Relaxed structures: F-43m LiZnP(110) on F-43m AlAs(110)

1 cell of LiZnP(110) on 1 of AlAs(110), with [1-10] along [1-10]; the film is strained by −0.4% and −0.4% in the plane and +0.2% along its normal. The learned potential PET-MAD placed the film on the substrate, for up to three pairs of terminations. DFT then relaxed up to 6 Å on each side of the interface, with the rest of the substrate held and the rest of the film rigid, and the same atoms of each slab alone.

The interface (9 Al, 9 As, 11 Li, 11 P and 11 Zn atoms), relaxed in r2SCAN+rVV10:
51
Lattice="4.0073 0 0 0 5.6672 0 0 0 51.84" pbc="T T F"
As 2 4.08 6.649
Al 4.004 5.238 7.328
Al 2.004 2.849 8.771
As 4.007 1.425 8.884
As 2.005 4.222 10.847
Al 0.002 5.653 10.887
As 0 1.417 12.87
Al 2.004 2.834 12.87
Al 0 0 14.873
As 2.004 4.25 14.873
As 0 1.417 16.877
Al 2.004 2.834 16.877
Al 4.005 0.001 18.877
As 2.002 4.256 18.87
As 4.003 1.423 20.872
Al 2 2.832 20.861
As 1.999 4.203 22.874
Al 4.002 5.65 22.853
Zn 1.997 2.691 24.847
P 4.001 1.289 24.86
Li 1.998 5.547 25.003
Li 4.001 2.657 26.893
P 1.997 4.069 26.906
Zn 4.001 5.495 26.884
P 4 1.243 28.902
Zn 1.996 2.656 28.913
Li 1.997 5.484 28.909
Li 4 2.654 30.92
P 1.997 4.075 30.922
Zn 4 5.492 30.92
P 4 1.241 32.938
Zn 1.997 2.658 32.936
Li 1.996 5.488 32.937
Li 4 2.654 34.954
P 1.997 4.075 34.955
Zn 4 5.492 34.953
P 4 1.241 36.971
Zn 1.997 2.658 36.969
Li 1.996 5.488 36.97
Li 4 2.654 38.987
P 1.997 4.075 38.988
Zn 4 5.492 38.986
P 4 1.235 40.979
Zn 1.996 2.648 40.984
Li 1.997 5.482 40.993
Li 4 2.696 42.937
P 1.997 4.111 43.036
Zn 4.001 5.539 43.036
Zn 1.996 2.318 44.6
P 4.001 1.224 45.041
Li 1.996 5.415 45.227

The strained slab of F-43m LiZnP(110) alone (11 Li, 11 P and 11 Zn atoms), relaxed in r2SCAN+rVV10:
33
Lattice="4.0073 0 0 0 5.6672 0 0 0 33.6" pbc="T T F"
Li 1.994 5.398 6.482
P 3.998 1.232 6.686
Zn 1.994 2.317 7.157
P 1.994 4.112 8.715
Zn 3.998 5.538 8.692
Li 3.998 2.689 8.795
P 3.997 1.244 10.768
Zn 1.994 2.653 10.77
Li 1.994 5.481 10.752
Li 3.997 2.662 12.769
P 1.994 4.082 12.77
Zn 3.997 5.499 12.768
P 3.997 1.249 14.787
Zn 1.994 2.665 14.785
Li 1.993 5.495 14.786
Li 3.997 2.662 16.802
P 1.994 4.082 16.803
Zn 3.997 5.499 16.801
P 3.997 1.249 18.82
Zn 1.994 2.665 18.818
Li 1.993 5.495 18.819
Li 3.997 2.662 20.835
P 1.994 4.082 20.837
Zn 3.997 5.499 20.835
P 3.997 1.242 22.827
Zn 1.993 2.655 22.832
Li 1.994 5.489 22.842
Li 3.997 2.703 24.786
P 1.994 4.118 24.885
Zn 3.998 5.546 24.885
Zn 1.993 2.326 26.449
P 3.998 1.231 26.89
Li 1.993 5.422 27.075
